Relaxed structures from a DFT study of the CsCl-type NiAl(110) / 12.1 N atoms per nm² / CsCl-type NiAl(110) junction

They can include metastable forms and reference structures, such as a clean host or a free molecule. Learned potentials proposed many of the starting structures, and made any amorphous part.

One of the parted halves (Al23NNi27), relaxed in r2SCAN with the first 20 atoms held:
51
Lattice="7.0148 0 0 2.3382 8.267 0 0 0 36" pbc="T T F"
Al 0.02 0.03 25.815
Ni 2.358 0.856 25.815
Al 4.697 1.683 25.815
Ni 7.035 2.51 25.815
Al 2.358 3.336 25.815
Ni 4.697 4.163 25.815
Al 7.035 4.99 25.815
Ni 2.358 5.816 25.815
Al 4.697 6.643 25.815
Ni 7.035 7.47 25.815
Al 3.527 0.03 27.84
Ni 5.866 0.856 27.84
Al 1.189 1.683 27.84
Ni 3.527 2.51 27.84
Al 5.866 3.336 27.84
Ni 1.189 4.163 27.84
Al 3.527 4.99 27.84
Ni 5.866 5.816 27.84
Al 8.204 6.643 27.84
Ni 3.527 7.47 27.84
N 0.022 0.03 19.448
Al 3.53 0.029 19.698
Ni 5.604 1.057 19.737
Al 5.874 3.384 19.71
Al 3.524 4.942 19.71
Ni 3.794 7.269 19.737
Ni 1.07 1.54 19.79
Ni 8.326 6.787 19.791
Ni 3.456 2.516 19.88
Ni 1.192 4.164 19.89
Ni 5.939 5.809 19.881
Al 0.021 0.029 21.655
Ni 2.348 0.838 21.805
Al 4.66 1.704 21.803
Ni 7.002 2.51 21.81
Al 2.323 3.311 21.776
Ni 4.698 4.163 21.841
Al 7.072 5.014 21.776
Ni 2.394 5.815 21.81
Al 4.735 6.622 21.803
Ni 7.049 7.488 21.805
Al 3.528 0.029 23.791
Ni 5.881 0.845 23.759
Al 1.187 1.681 23.798
Ni 3.518 2.523 23.814
Al 5.873 3.329 23.806
Ni 1.19 4.163 23.809
Al 3.521 4.996 23.806
Ni 5.876 5.802 23.815
Al 8.207 6.644 23.798
Ni 3.513 7.48 23.759

One of the parted halves (Al23NNi27), relaxed in r2SCAN with the first 20 atoms held:
51
Lattice="7.0148 0 0 2.3382 8.267 0 0 0 36" pbc="T T F"
Ni 3.507 0 6.5
Al 5.846 0.827 6.5
Ni 1.169 1.653 6.5
Al 3.507 2.48 6.5
Ni 5.846 3.307 6.5
Al 1.169 4.133 6.5
Ni 3.507 4.96 6.5
Al 5.846 5.787 6.5
Ni 8.184 6.614 6.5
Al 3.507 7.44 6.5
Ni 0 0 8.525
Al 2.338 0.827 8.525
Ni 4.676 1.653 8.525
Al 7.015 2.48 8.525
Ni 2.338 3.307 8.525
Al 4.676 4.133 8.525
Ni 7.015 4.96 8.525
Al 2.338 5.787 8.525
Ni 4.676 6.614 8.525
Al 7.015 7.44 8.525
Al 5.844 0.832 10.535
Ni 1.169 1.653 10.55
Al 3.51 2.474 10.534
Al 8.165 4.144 10.526
Ni 3.509 4.943 10.539
Ni 8.182 6.63 10.539
Al 3.527 7.429 10.526
Ni 5.834 3.316 10.568
Al 5.846 5.787 10.553
Ni 5.858 8.257 10.568
Ni 4.676 1.653 12.507
Ni 2.276 3.333 12.467
Al 2.339 5.785 12.539
Ni 2.401 8.237 12.468
Al 2.364 0.853 12.59
Al 6.988 2.451 12.591
Al 4.636 4.121 12.625
Ni 6.982 4.949 12.562
Ni 4.709 6.622 12.563
Al 7.056 7.451 12.626
Ni 3.585 0.132 14.547
Ni 6.011 0.675 14.522
Ni 1.17 1.652 14.452
Ni 3.343 2.628 14.525
Ni 5.767 3.172 14.548
Ni 3.476 5.052 14.486
Ni 8.219 6.52 14.487
Al 1.171 4.093 14.63
Al 5.847 5.786 14.628
Al 3.507 7.479 14.632
N 4.677 1.652 15.073

One of the parted halves (Al32N6Ni28), relaxed in r2SCAN with the first 20 atoms held:
66
Lattice="7.0148 0 0 2.3382 8.267 0 0 0 36" pbc="T T F"
Al 0.02 0.03 25.815
Ni 2.358 0.856 25.815
Al 4.697 1.683 25.815
Ni 7.035 2.51 25.815
Al 2.358 3.336 25.815
Ni 4.697 4.163 25.815
Al 7.035 4.99 25.815
Ni 2.358 5.816 25.815
Al 4.697 6.643 25.815
Ni 7.035 7.47 25.815
Al 3.527 0.03 27.84
Ni 5.866 0.856 27.84
Al 1.189 1.683 27.84
Ni 3.527 2.51 27.84
Al 5.866 3.336 27.84
Ni 1.189 4.163 27.84
Al 3.527 4.99 27.84
Ni 5.866 5.816 27.84
Al 8.204 6.643 27.84
Ni 3.527 7.47 27.84
Al 2.487 6.239 16.146
Al 7.057 7.132 16.207
Al 2.311 0.828 16.38
N 4.066 0.516 16.492
N 1.536 2.418 16.558
Al 5.091 3.996 16.589
N 6.045 5.59 16.618
N 3.635 7.621 16.683
N 3.466 4.839 16.88
Ni 4.871 1.857 17.566
N 8.302 6.688 17.554
Al 7.15 2.448 17.716
Al 2.635 3.369 17.668
Al 4.6 6.315 17.662
Al 7.202 5.311 18.083
Al 2.402 8.068 18.094
Al 3.631 0.069 19.65
Ni 1.202 1.462 19.722
Al 5.687 3.4 19.686
Ni 1.116 3.886 19.659
Ni 5.836 1.023 19.777
Ni 3.444 2.526 19.816
Al 3.338 5.01 19.846
Ni 8.268 6.65 19.766
Ni 5.749 5.861 19.89
Ni 3.778 7.336 19.89
Al 0.034 0.04 21.628
Ni 7.014 2.53 21.73
Al 7.087 5.006 21.69
Ni 2.4 0.826 21.777
Al 4.69 1.698 21.774
Al 2.316 3.308 21.77
Ni 4.67 4.189 21.791
Ni 7.056 7.473 21.781
Ni 2.359 5.864 21.869
Al 4.726 6.64 21.919
Al 3.543 0.032 23.801
Ni 5.891 0.862 23.755
Al 1.19 1.692 23.773
Ni 3.527 2.516 23.788
Al 5.874 3.33 23.777
Ni 1.181 4.17 23.777
Al 3.522 4.995 23.819
Ni 5.893 5.778 23.824
Al 8.197 6.66 23.813
Ni 3.506 7.516 23.807

One of the parted halves (Al24NNi27), relaxed in r2SCAN with the first 20 atoms held:
52
Lattice="7.0148 0 0 2.3382 8.267 0 0 0 36" pbc="T T F"
Ni 3.507 0 6.5
Al 5.846 0.827 6.5
Ni 1.169 1.653 6.5
Al 3.507 2.48 6.5
Ni 5.846 3.307 6.5
Al 1.169 4.133 6.5
Ni 3.507 4.96 6.5
Al 5.846 5.787 6.5
Ni 8.184 6.614 6.5
Al 3.507 7.44 6.5
Ni 0 0 8.525
Al 2.338 0.827 8.525
Ni 4.676 1.653 8.525
Al 7.015 2.48 8.525
Ni 2.338 3.307 8.525
Al 4.676 4.133 8.525
Ni 7.015 4.96 8.525
Al 2.338 5.787 8.525
Ni 4.676 6.614 8.525
Al 7.015 7.44 8.525
Al 5.844 0.828 10.516
Ni 1.164 1.666 10.53
Al 3.5 2.496 10.525
Ni 8.177 6.608 10.55
Al 3.527 7.423 10.513
Ni 5.86 8.26 10.541
Ni 5.84 3.311 10.566
Al 8.178 4.14 10.564
Ni 3.514 4.96 10.579
Al 5.85 5.782 10.562
Ni 4.665 1.662 12.442
Ni 2.394 8.248 12.425
Al 2.358 0.864 12.529
Al 7.014 2.463 12.607
Ni 2.332 3.333 12.561
Al 4.66 4.099 12.643
Ni 6.986 4.952 12.614
Al 2.299 5.813 12.603
Ni 4.669 6.61 12.561
Al 7.051 7.474 12.604
Ni 5.998 0.882 14.38
Ni 1.309 1.681 14.454
Ni 3.466 5.01 14.485
Ni 5.659 8.158 14.456
Ni 3.623 2.448 14.586
Ni 5.928 3.336 14.629
Ni 8.06 6.663 14.625
Al 3.352 7.488 14.621
Al 1.237 4.139 14.666
Al 5.791 5.768 14.666
N 5.084 2.001 15.566
Al 4.689 0.295 16.242

One of the parted halves (Al31N6Ni28), relaxed in r2SCAN with the first 20 atoms held:
65
Lattice="7.0148 0 0 2.3382 8.267 0 0 0 36" pbc="T T F"
Al 0.02 0.03 25.815
Ni 2.358 0.856 25.815
Al 4.697 1.683 25.815
Ni 7.035 2.51 25.815
Al 2.358 3.336 25.815
Ni 4.697 4.163 25.815
Al 7.035 4.99 25.815
Ni 2.358 5.816 25.815
Al 4.697 6.643 25.815
Ni 7.035 7.47 25.815
Al 3.527 0.03 27.84
Ni 5.866 0.856 27.84
Al 1.189 1.683 27.84
Ni 3.527 2.51 27.84
Al 5.866 3.336 27.84
Ni 1.189 4.163 27.84
Al 3.527 4.99 27.84
Ni 5.866 5.816 27.84
Al 8.204 6.643 27.84
Ni 3.527 7.47 27.84
N 5.077 2.36 16.155
Al 4.743 0.432 16.252
N 1.697 2.55 16.334
N 8.576 7.676 16.401
Al 6.916 3.1 16.459
Al 3.405 3.297 16.54
Al 1.67 5.886 16.509
N 6.951 5.015 16.626
N 5.45 7.943 16.688
N 3.394 5.149 16.889
Al 5.113 6.156 17.125
Al 2.03 1.035 17.332
Ni 5.024 2.007 18.045
Al 8.949 8.165 18.138
Al 7.095 5.059 18.481
Al 3.179 5.006 19.001
Ni 1.029 1.427 19.5
Al 5.808 8.144 19.593
Ni 5.352 5.724 19.738
Ni 3.398 2.385 19.795
Al 5.821 3.21 19.849
Ni 8.158 6.544 19.838
Ni 3.461 7.33 19.848
Ni 1.302 3.769 19.893
Ni 5.639 0.766 20.024
Al 7.024 4.989 21.615
Ni 2.267 0.8 21.719
Ni 7.031 2.405 21.779
Ni 4.654 4.152 21.786
Ni 2.403 5.694 21.759
Al 4.663 6.621 21.837
Ni 6.957 7.456 21.801
Al 9.328 8.198 21.761
Al 4.594 1.678 21.855
Al 2.366 3.249 21.856
Al 3.501 0.021 23.793
Ni 5.869 0.847 23.806
Al 1.186 1.661 23.803
Al 5.871 3.332 23.768
Ni 8.177 4.157 23.768
Al 3.52 4.985 23.81
Ni 5.89 5.8 23.783
Al 8.198 6.613 23.761
Ni 3.5 7.467 23.816
Ni 3.534 2.518 23.851

One of the parted halves (Al32N7Ni28), relaxed in r2SCAN with the first 20 atoms held:
67
Lattice="7.0148 0 0 2.3382 8.267 0 0 0 36" pbc="T T F"
Ni 3.507 0 6.5
Al 5.846 0.827 6.5
Ni 1.169 1.653 6.5
Al 3.507 2.48 6.5
Ni 5.846 3.307 6.5
Al 1.169 4.133 6.5
Ni 3.507 4.96 6.5
Al 5.846 5.787 6.5
Ni 8.184 6.614 6.5
Al 3.507 7.44 6.5
Ni 0 0 8.525
Al 2.338 0.827 8.525
Ni 4.676 1.653 8.525
Al 7.015 2.48 8.525
Ni 2.338 3.307 8.525
Al 4.676 4.133 8.525
Ni 7.015 4.96 8.525
Al 2.338 5.787 8.525
Ni 4.676 6.614 8.525
Al 7.015 7.44 8.525
Al 5.835 0.842 10.55
Ni 1.17 1.644 10.546
Al 3.519 2.465 10.528
Al 8.171 4.137 10.54
Ni 3.519 4.927 10.523
Ni 8.168 6.64 10.53
Al 3.521 7.432 10.535
Ni 5.841 3.325 10.565
Al 5.841 5.793 10.562
Ni 5.847 8.259 10.559
Ni 2.359 3.29 12.476
Al 2.352 5.785 12.471
Ni 2.381 8.248 12.494
Al 2.388 0.843 12.616
Ni 4.647 1.712 12.575
Al 6.999 2.448 12.568
Ni 6.988 4.983 12.58
Ni 4.681 6.624 12.597
Al 7.032 7.508 12.618
Al 4.65 4.134 12.653
Ni 8.235 6.528 14.446
Ni 5.911 0.86 14.478
Ni 1.202 1.715 14.509
Al 1.257 4.076 14.454
Ni 5.951 3.306 14.601
Ni 3.446 5.157 14.572
Al 5.865 5.848 14.65
Al 3.474 7.581 14.608
Ni 3.594 0.044 14.664
Ni 3.45 2.563 14.651
Al 4.563 3.974 16.31
Al 7.847 7.804 16.36
Al 6.995 2.412 16.582
Ni 4.485 1.622 16.656
Al 2.281 5.261 16.654
N 6.266 0.973 17.464
N 7.98 3.725 17.599
N 8.426 6.543 17.645
Al 2.613 2.897 17.948
N 3.608 4.491 17.867
Al 7.239 5.307 18.231
N 3.344 1.325 18.272
Al 9.245 7.945 18.501
Al 5.312 7.994 18.926
Al 4.223 5.772 18.969
N 5.954 6.214 19.021
N 3.634 7.431 19.413

One of the parted halves (Al23Ni27), relaxed in r2SCAN with the first 20 atoms held:
50
Lattice="7.0148 0 0 2.3382 8.267 0 0 0 36" pbc="T T F"
Al 0.02 0.03 25.815
Ni 2.358 0.856 25.815
Al 4.697 1.683 25.815
Ni 7.035 2.51 25.815
Al 2.358 3.336 25.815
Ni 4.697 4.163 25.815
Al 7.035 4.99 25.815
Ni 2.358 5.816 25.815
Al 4.697 6.643 25.815
Ni 7.035 7.47 25.815
Al 3.527 0.03 27.84
Ni 5.866 0.856 27.84
Al 1.189 1.683 27.84
Ni 3.527 2.51 27.84
Al 5.866 3.336 27.84
Ni 1.189 4.163 27.84
Al 3.527 4.99 27.84
Ni 5.866 5.816 27.84
Al 8.204 6.643 27.84
Ni 3.527 7.47 27.84
Al 3.525 0.026 19.688
Al 5.924 3.266 19.694
Al 3.465 5.052 19.694
Ni 5.844 0.828 19.862
Ni 1.168 1.696 19.856
Ni 3.539 2.532 19.859
Ni 1.188 4.159 19.866
Ni 5.849 5.788 19.859
Ni 8.221 6.622 19.856
Ni 3.545 7.491 19.862
Al 0.019 0.027 21.734
Ni 2.363 0.851 21.797
Al 4.697 1.681 21.772
Ni 7.025 2.516 21.836
Al 2.344 3.314 21.753
Ni 4.695 4.16 21.767
Al 7.048 5.008 21.753
Ni 2.366 5.805 21.836
Al 4.694 6.64 21.772
Ni 7.027 7.471 21.797
Al 3.527 0.028 23.791
Ni 5.875 0.85 23.785
Al 1.192 1.68 23.808
Ni 3.522 2.509 23.789
Al 5.86 3.339 23.796
Ni 1.189 4.162 23.786
Al 3.532 4.985 23.796
Ni 5.87 5.814 23.789
Al 8.2 6.644 23.808
Ni 3.517 7.474 23.785

One of the parted halves (Al23Ni27, net moment 1.9 μB), relaxed in r2SCAN with the first 20 atoms held:
50
Lattice="7.0148 0 0 2.3382 8.267 0 0 0 36" pbc="T T F"
Ni 3.507 0 6.5
Al 5.846 0.827 6.5
Ni 1.169 1.653 6.5
Al 3.507 2.48 6.5
Ni 5.846 3.307 6.5
Al 1.169 4.133 6.5
Ni 3.507 4.96 6.5
Al 5.846 5.787 6.5
Ni 8.184 6.614 6.5
Al 3.507 7.44 6.5
Ni 0 0 8.525
Al 2.338 0.827 8.525
Ni 4.676 1.653 8.525
Al 7.015 2.48 8.525
Ni 2.338 3.307 8.525
Al 4.676 4.133 8.525
Ni 7.015 4.96 8.525
Al 2.338 5.787 8.525
Ni 4.676 6.614 8.525
Al 7.015 7.44 8.525
Al 5.845 0.826 10.532
Al 3.505 2.481 10.532
Al 8.183 4.134 10.541
Ni 3.513 4.956 10.548
Al 5.846 5.787 10.548
Ni 8.178 6.619 10.548
Al 3.507 7.44 10.542
Ni 1.168 1.653 10.559
Ni 5.843 3.31 10.556
Ni 5.845 8.264 10.556
Ni 4.673 1.654 12.51
Ni 2.323 3.315 12.527
Ni 7.02 4.962 12.54
Ni 4.67 6.61 12.54
Ni 2.351 8.261 12.525
Al 2.353 0.843 12.592
Al 6.996 2.464 12.589
Al 4.665 4.116 12.597
Al 2.336 5.787 12.563
Al 7.023 7.457 12.596
Ni 5.808 0.842 14.483
Ni 1.16 1.649 14.472
Ni 3.536 2.455 14.484
Ni 5.865 3.313 14.489
Ni 3.505 4.978 14.482
Ni 8.173 6.586 14.484
Ni 5.822 8.249 14.49
Al 5.84 5.782 14.638
Al 3.442 7.463 14.648
Al 1.225 4.101 14.65
